Relaxed surfaces of ZnMoTiO6 (Pbcn)

Miller indices refer to the conventional cell with roughly a = 4.6 Å, b = 17.0 Å, c = 4.9 Å. A slab's termination, or an adsorbate's site, needn't be the most stable one. Unless it was free, the lattice is the bulk crystal's, which may come from another functional.

A (010) slab (4 Mo, 24 O, 4 Ti and 4 Zn atoms), relaxed in r2SCAN:
36
Lattice="4.6308 0 0 0 4.8837 0 0 0 30.2637" pbc="T T F"
O 3.454 2.794 7.336
O 1.177 4.531 7.336
Zn 0 1.221 7.923
Mo 2.315 3.663 8.364
O 3.299 0.279 8.911
O 1.331 2.162 8.911
O 3.413 2.79 10.131
O 1.218 4.535 10.131
Ti 2.315 1.221 10.517
Ti 0 3.663 11.255
O 3.541 0.363 11.633
O 1.09 2.079 11.633
O 3.655 2.751 12.87
O 0.976 4.574 12.87
Mo 0 1.221 13.343
Zn 2.315 3.663 14.061
O 3.44 0.467 14.421
O 1.191 1.974 14.421
O 3.44 2.909 15.842
O 1.191 4.416 15.842
Zn 2.315 1.221 16.203
Mo 0 3.663 16.921
O 3.655 0.309 17.394
O 0.976 2.133 17.394
O 3.541 2.805 18.631
O 1.09 4.521 18.631
Ti 0 1.221 19.009
Ti 2.315 3.663 19.747
O 3.413 0.349 20.132
O 1.218 2.093 20.132
O 3.299 2.721 21.352
O 1.331 4.604 21.352
Mo 2.315 1.221 21.9
Zn 0 3.663 22.341
O 3.454 0.353 22.927
O 1.177 2.089 22.927
